Relaxed structures from a DFT study of Si on La's site next to a vacancy of O in La2O3 (P-3m1)

They can include metastable forms and reference structures, such as a clean host or a free molecule. Learned potentials proposed many of the starting structures, and made any amorphous part.

A periodic cell (La95O143Si, charge +3), relaxed in r2SCAN:
239
Lattice="-11.8057 0 -12.2535 11.8057 0 -12.2535 -11.8057 -13.632 0" pbc="T T T"
O -3.92 -4.554 -23.6
La -7.822 -9.087 -23.004
La -5.893 -5.71 -22.955
La -9.838 -12.526 -22.899
O -7.779 -6.886 -21.48
O -3.915 -6.855 -21.482
O -9.784 -10.201 -21.419
O -1.969 -3.482 -21.427
O -5.876 -3.364 -21.424
O -0.063 -0.038 -21.364
La -11.824 -11.373 -19.958
La -7.848 -4.498 -19.951
La 1.938 -1.167 -19.95
La -7.88 -11.346 -19.946
La -9.822 -7.97 -19.944
La -5.909 -7.919 -19.883
La 0.034 -4.603 -19.898
La -3.89 -4.534 -19.923
La -1.951 -1.121 -19.91
O -9.835 -12.521 -19.335
O -5.9 -12.475 -19.273
O -11.824 -9.084 -19.313
O -3.914 -9.082 -19.283
O -9.809 -5.675 -19.323
O -5.884 -5.652 -19.273
O -3.929 -2.259 -19.269
O -0.008 -2.329 -19.274
O -13.843 -12.454 -19.234
O -7.848 -9.08 -19.249
O -1.946 -5.725 -19.235
O -11.782 -11.383 -17.564
O -7.882 -11.355 -17.492
O -3.917 -11.363 -17.47
O -9.834 -7.939 -17.492
O -5.882 -7.929 -17.458
O -7.868 -4.507 -17.507
O -3.888 -4.541 -17.471
O 1.962 -1.155 -17.525
O -5.89 -1.102 -17.472
O -1.94 -1.131 -17.487
O -1.894 -8.008 -17.423
O 0.062 -4.599 -17.446
O -15.83 -11.278 -17.266
La -9.835 -12.516 -16.865
La -11.797 -9.116 -16.858
La -9.822 -5.665 -16.868
La 3.936 -2.272 -16.86
La -17.743 -12.556 -16.798
La -13.744 -12.479 -16.82
La -5.911 -12.491 -16.836
La -7.863 -9.082 -16.824
La -3.911 -9.088 -16.821
La 2.068 -5.753 -16.773
La -1.931 -5.713 -16.812
La -5.89 -5.647 -16.828
La -3.906 -2.271 -16.822
La 0.016 -2.312 -16.83
La -7.897 -2.245 -16.834
O -19.723 -13.533 -15.438
O -13.557 -10.307 -15.366
O 0.178 -6.931 -15.387
O -11.792 -13.623 -15.328
O -1.896 -10.262 -15.299
O -9.864 -10.225 -15.336
O -5.896 -10.222 -15.34
O -11.862 -6.832 -15.286
O -7.87 -6.755 -15.345
O -3.906 -6.806 -15.323
O -9.835 -3.361 -15.332
O -5.887 -3.357 -15.324
O -1.938 -3.386 -15.308
O 1.995 -3.433 -15.31
O -3.93 -0.003 -15.317
O 3.928 -0.006 -15.347
O 7.877 -0.026 -15.332
O -16.026 -9.22 -14.238
La -15.626 -11.47 -13.853
La -7.859 -11.351 -13.856
La -13.786 -7.975 -13.922
La -9.868 -7.926 -13.869
La -5.881 -7.928 -13.858
La -19.876 -11.387 -13.834
La -3.933 -11.372 -13.842
La -11.764 -11.341 -13.846
La -1.947 -7.968 -13.808
La 1.96 -7.952 -13.834
La -11.85 -4.577 -13.839
La -7.875 -4.526 -13.845
La -3.892 -4.532 -13.835
La 0.045 -4.526 -13.796
La 3.907 -4.494 -13.76
La -9.9 -1.19 -13.767
La -1.911 -1.158 -13.803
La -5.876 -1.135 -13.827
La 1.989 -1.115 -13.82
La 5.902 -1.129 -13.823
La -0.056 -11.377 -13.72
O -17.742 -12.385 -13.362
O -9.809 -12.488 -13.164
O -5.903 -12.497 -13.191
O -7.872 -9.06 -13.235
O -3.917 -9.084 -13.199
O -11.846 -9.049 -13.186
O -13.814 -5.736 -13.194
O -9.85 -5.656 -13.191
O -1.917 -5.687 -13.189
O -5.884 -5.649 -13.193
O -7.866 -2.231 -13.164
O -2.03 -12.555 -13.1
O -13.711 -12.523 -13.126
O 0.004 -9.062 -13.081
O 1.94 -5.698 -13.085
O 5.915 -5.625 -13.097
O -11.845 -2.305 -13.123
O 0.034 -2.276 -13.131
O 7.85 -2.279 -13.139
O -3.909 -2.248 -13.148
O 3.941 -2.201 -13.113
O -21.684 -12.581 -13.044
O -15.706 -11.248 -11.468
O -13.943 -8.057 -11.532
O -17.612 -7.998 -11.493
O -19.707 -11.364 -11.403
O -11.782 -11.319 -11.354
O -7.855 -11.335 -11.386
O -3.946 -11.345 -11.401
O 2.016 -7.972 -11.367
O -9.867 -7.95 -11.422
O -5.895 -7.933 -11.39
O -1.967 -7.943 -11.359
O -11.852 -4.604 -11.382
O -7.879 -4.54 -11.388
O -3.903 -4.53 -11.391
O -5.879 -1.083 -11.407
O 5.914 -1.124 -11.354
O 0.014 -4.528 -11.34
O 3.938 -4.529 -11.281
O -9.866 -1.207 -11.267
O 9.809 -1.162 -11.301
O -1.933 -1.113 -11.317
O 1.977 -1.107 -11.346
O -0.037 -11.363 -11.22
La -5.881 -12.499 -10.754
La -17.701 -12.438 -10.771
La -11.877 -9.051 -10.773
La -7.887 -9.059 -10.83
La -3.909 -9.094 -10.757
La -9.859 -5.672 -10.754
La -5.879 -5.632 -10.781
La -13.76 -12.463 -10.697
La -9.837 -12.485 -10.749
La -2.021 -12.518 -10.663
La 0.032 -9.055 -10.681
La -13.822 -5.74 -10.736
La -1.935 -5.668 -10.709
La 1.975 -5.697 -10.682
La -11.864 -2.336 -10.671
La -7.838 -2.257 -10.717
La 0.037 -2.275 -10.676
La 3.94 -2.257 -10.683
La 7.841 -2.308 -10.683
La -3.904 -2.249 -10.71
La -15.781 -9.074 -10.492
O -15.745 -13.519 -9.256
O -17.698 -10.223 -9.254
O -19.621 -13.606 -9.246
O -7.837 -13.533 -9.167
O -13.717 -10.155 -9.169
O -5.911 -10.208 -9.158
O -11.811 -6.937 -9.205
O -7.892 -6.926 -9.177
O -3.99 -6.84 -9.188
O 0.003 -6.82 -9.225
O -5.908 -3.459 -9.232
O -1.966 -3.407 -9.203
O 1.972 -3.353 -9.176
O -11.718 -13.534 -9.135
O -4.012 -13.534 -9.135
O -9.719 -10.165 -9.14
O -2.134 -10.187 -9.105
O -9.866 -3.575 -9.133
La -7.835 -11.375 -7.886
La -5.864 -7.928 -7.918
La -9.775 -8.013 -7.777
La -11.754 -11.361 -7.664
La -1.999 -7.958 -7.674
La -7.898 -4.577 -7.698
La -3.963 -4.532 -7.707
La 0.007 -4.532 -7.693
La -5.927 -1.102 -7.717
La -1.953 -1.127 -7.698
La 1.976 -1.083 -7.662
La 5.927 -1.105 -7.678
La -15.728 -11.382 -7.645
La -3.976 -11.298 -7.617
La -13.686 -7.994 -7.6
O -1.984 -5.675 -7.054
O -7.876 -2.285 -7.093
O -3.945 -2.232 -7.101
O -13.747 -12.482 -7.042
O -5.925 -5.807 -6.98
O 0.012 -2.25 -7.047
O 3.948 -2.229 -7.029
O -9.687 -12.389 -6.924
O -5.994 -12.435 -6.89
O -11.651 -9.057 -6.907
O -7.727 -9.142 -6.852
O -4.05 -8.996 -6.923
O -9.824 -5.855 -6.945
O -11.804 -11.389 -5.276
O -7.894 -4.521 -5.313
O -3.98 -4.491 -5.323
O 0.006 -4.537 -5.254
O -5.921 -1.124 -5.277
O -1.968 -1.137 -5.27
Si -7.783 -9.119 -5.176
O -1.996 -7.949 -5.197
O 1.954 -1.091 -5.249
O -9.215 -8.325 -4.928
O -7.734 -10.702 -4.698
O -6.412 -8.331 -4.688
La -13.755 -12.51 -4.57
La -5.949 -5.631 -4.561
La -2.014 -5.624 -4.615
La 0.005 -2.253 -4.588
La -3.952 -2.248 -4.619
La -9.851 -12.443 -4.508
La -11.698 -9.171 -4.486
La -3.935 -8.993 -4.499
O -4.037 -6.608 -3.242
O -5.918 -3.426 -3.136
O -1.995 -3.422 -3.085
O 0.018 -0.011 -3.079
O -10.175 -10.494 -2.883
O -7.857 -6.404 -2.912
La -6.054 -7.777 -1.693
La -3.945 -4.526 -1.577
La -2.002 -1.156 -1.539
O -7.859 -9.113 -1.029

A periodic cell (La95O143Si, charge +1), relaxed in r2SCAN:
239
Lattice="-11.8057 0 -12.2535 11.8057 0 -12.2535 -11.8057 -13.632 0" pbc="T T T"
O -3.953 -4.553 -23.617
La -5.911 -5.726 -22.95
La -7.967 -9.192 -22.925
O -7.891 -6.845 -21.433
O -3.969 -6.812 -21.444
O -5.905 -3.404 -21.434
O -1.968 -3.386 -21.436
O -9.835 -9.871 -21.342
O -0.319 -0.201 -21.343
La -11.779 -11.384 -19.962
La -7.884 -11.387 -19.954
La -9.826 -7.962 -19.888
La -5.948 -7.939 -19.931
La -7.886 -4.543 -19.944
La -3.968 -4.546 -19.933
La -0.045 -4.539 -19.929
La -1.959 -1.156 -19.88
La 1.984 -1.14 -19.943
O -9.835 -12.517 -19.299
O -3.987 -9.109 -19.338
O -5.928 -5.687 -19.268
O -1.993 -5.675 -19.28
O -9.846 -5.645 -19.256
O -13.771 -12.473 -19.225
O -5.905 -12.475 -19.216
O -11.832 -9.116 -19.227
O -7.842 -9.121 -19.218
O -3.976 -2.295 -19.241
O 0.032 -2.308 -19.208
O -15.753 -11.357 -17.491
O -11.791 -11.376 -17.47
O -7.881 -11.377 -17.464
O -3.928 -11.354 -17.504
O -1.998 -7.966 -17.537
O -5.904 -7.942 -17.476
O -3.958 -4.557 -17.459
O -0.015 -4.593 -17.462
O -7.877 -4.533 -17.488
O -5.914 -1.131 -17.497
O 1.976 -1.14 -17.456
O -9.836 -7.948 -17.424
O -1.976 -1.146 -17.396
La -17.701 -12.5 -16.864
La -7.873 -2.273 -16.86
La -13.763 -12.481 -16.812
La -9.838 -12.508 -16.811
La -5.909 -12.473 -16.807
La -11.805 -9.108 -16.81
La -7.868 -9.105 -16.806
La -3.957 -9.09 -16.84
La -9.843 -5.672 -16.812
La -5.934 -5.685 -16.81
La -2.002 -5.698 -16.821
La 1.977 -5.672 -16.848
La -3.956 -2.285 -16.811
La 0.016 -2.296 -16.803
La 3.934 -2.294 -16.8
O -19.706 -13.594 -15.342
O -15.82 -13.602 -15.279
O -11.792 -13.622 -15.276
O -7.88 -13.621 -15.269
O -3.816 -13.573 -15.255
O -13.79 -10.216 -15.33
O -9.84 -10.233 -15.289
O -5.876 -10.219 -15.323
O -1.938 -10.232 -15.301
O -3.92 -6.85 -15.302
O -0.001 -6.942 -15.292
O -11.814 -6.772 -15.312
O -7.863 -6.777 -15.303
O -1.973 -3.468 -15.293
O -5.949 -3.37 -15.299
O 1.972 -3.443 -15.337
O -9.843 -3.338 -15.322
La -0.038 -11.336 -14.065
La -19.664 -11.365 -13.95
La -9.829 -1.131 -13.945
La -15.776 -11.383 -13.785
La -11.805 -11.354 -13.8
La -7.869 -11.357 -13.8
La -3.891 -11.382 -13.773
La -1.932 -7.992 -13.776
La 1.962 -7.994 -13.816
La -13.793 -7.94 -13.798
La -9.838 -7.921 -13.81
La -5.882 -7.946 -13.801
La -3.912 -4.556 -13.803
La 0 -4.56 -13.805
La 3.94 -4.563 -13.808
La -11.811 -4.489 -13.784
La -7.861 -4.506 -13.789
La -5.903 -1.132 -13.822
La -1.962 -1.138 -13.815
La 1.972 -1.122 -13.806
La 5.904 -1.137 -13.812
O -13.793 -12.492 -13.15
O -11.809 -9.065 -13.152
O -7.867 -9.068 -13.154
O 1.969 -5.704 -13.174
O -3.932 -2.277 -13.176
O 0.001 -2.287 -13.161
O 3.944 -2.287 -13.162
O 7.875 -2.274 -13.177
O -17.795 -12.459 -13.113
O -9.839 -12.486 -13.129
O -5.88 -12.493 -13.149
O -15.757 -9.105 -13.129
O -3.917 -9.105 -13.122
O -13.764 -5.659 -13.146
O -5.906 -5.667 -13.146
O -1.955 -5.718 -13.137
O 5.896 -5.726 -13.138
O -9.841 -5.637 -13.144
O -11.713 -2.19 -13.108
O -7.942 -2.211 -13.128
O -1.826 -12.422 -13.047
O 0.012 -9.244 -13.05
Si -21.683 -12.471 -11.516
O -11.822 -11.346 -11.356
O -7.859 -11.349 -11.357
O -13.803 -7.942 -11.352
O -9.838 -7.903 -11.359
O -5.875 -7.948 -11.353
O 1.979 -7.945 -11.415
O 0.007 -4.557 -11.356
O 3.937 -4.558 -11.363
O -3.921 -4.548 -11.365
O 9.823 -1.157 -11.421
O -5.887 -1.149 -11.423
O -1.97 -1.139 -11.37
O 1.972 -1.137 -11.365
O 5.911 -1.14 -11.368
O -20.161 -11.722 -11.328
O -15.798 -11.393 -11.333
O -3.902 -11.388 -11.329
O -17.767 -8.009 -11.327
O -1.93 -7.981 -11.328
O -11.807 -4.463 -11.344
O -7.867 -4.478 -11.348
O -9.771 -0.533 -11.343
La -17.818 -12.55 -10.679
La -13.799 -12.494 -10.709
La -9.843 -12.487 -10.705
La -5.892 -12.497 -10.706
La -15.767 -9.109 -10.707
La -11.811 -9.064 -10.715
La -7.869 -9.066 -10.716
La -3.917 -9.102 -10.704
La -5.913 -5.653 -10.703
La -1.964 -5.702 -10.696
La 1.977 -5.701 -10.709
La -13.759 -5.648 -10.703
La -9.84 -5.618 -10.714
La -3.944 -2.273 -10.709
La 0 -2.276 -10.714
La 3.941 -2.281 -10.712
La 7.881 -2.285 -10.709
La -7.887 -2.153 -10.684
La -11.772 -2.138 -10.677
La -1.944 -12.576 -10.628
La 0.077 -9.083 -10.63
O -17.899 -10.357 -9.285
O -1.732 -10.374 -9.33
O -9.832 -3.176 -9.311
O -3.859 -13.63 -9.228
O -13.794 -10.224 -9.212
O -9.835 -10.196 -9.227
O -5.887 -10.226 -9.2
O 0.025 -6.897 -9.23
O -11.825 -6.766 -9.22
O -7.846 -6.778 -9.211
O -3.909 -6.814 -9.187
O -5.898 -3.394 -9.185
O -1.966 -3.407 -9.186
O 1.971 -3.405 -9.194
O -3.974 -0.029 -9.188
O 0.002 0.001 -9.212
O 3.942 -0.005 -9.205
O -7.567 -0.198 -9.065
La -15.767 -11.39 -7.7
La -3.923 -11.393 -7.676
La -11.824 -11.339 -7.736
La -7.852 -11.339 -7.734
La -5.862 -7.953 -7.716
La -13.82 -7.948 -7.725
La -9.831 -7.914 -7.744
La -1.927 -7.934 -7.664
La -7.817 -4.538 -7.674
La -3.904 -4.548 -7.679
La 0.019 -4.524 -7.688
La -1.975 -1.152 -7.712
La 5.895 -1.159 -7.698
La 1.968 -1.127 -7.726
La -5.896 -1.145 -7.633
O -13.786 -12.495 -7.071
O -9.84 -12.47 -7.084
O -5.886 -12.504 -7.061
O -11.813 -9.058 -7.094
O -7.861 -9.063 -7.082
O -3.877 -9.115 -7.082
O -9.833 -5.62 -7.084
O -5.875 -5.68 -7.02
O -1.932 -5.689 -7.024
O -3.896 -2.309 -6.983
O 0.006 -2.265 -7.048
O 3.93 -2.269 -7.039
O -7.884 -2.308 -6.949
O -11.816 -11.336 -5.265
O -7.861 -11.343 -5.282
O -5.871 -7.973 -5.273
O -9.834 -7.922 -5.312
O -1.966 -1.131 -5.262
O 1.969 -1.112 -5.267
O -1.967 -7.941 -5.225
O -7.847 -4.588 -5.21
O -3.904 -4.562 -5.202
O 0.003 -4.524 -5.239
O -5.877 -1.139 -5.129
La -9.833 -12.476 -4.68
La -11.805 -9.039 -4.663
La -13.793 -12.507 -4.639
La -7.866 -9.058 -4.638
La -3.911 -9.092 -4.576
La -5.866 -5.703 -4.564
La -1.929 -5.687 -4.553
La -3.907 -2.294 -4.557
La -0.004 -2.262 -4.608
O -11.808 -13.607 -3.104
O -9.843 -10.201 -3.117
O -5.948 -10.241 -3.051
O -3.937 -6.849 -3.052
O -7.873 -6.92 -3.05
O -5.889 -3.471 -3.038
O -1.906 -3.352 -3.041
La -1.951 -1.111 -1.558
La -5.94 -7.997 -1.527
La -3.957 -4.554 -1.546
O -9.891 -12.453 -0.996
O -7.888 -9.209 -0.842
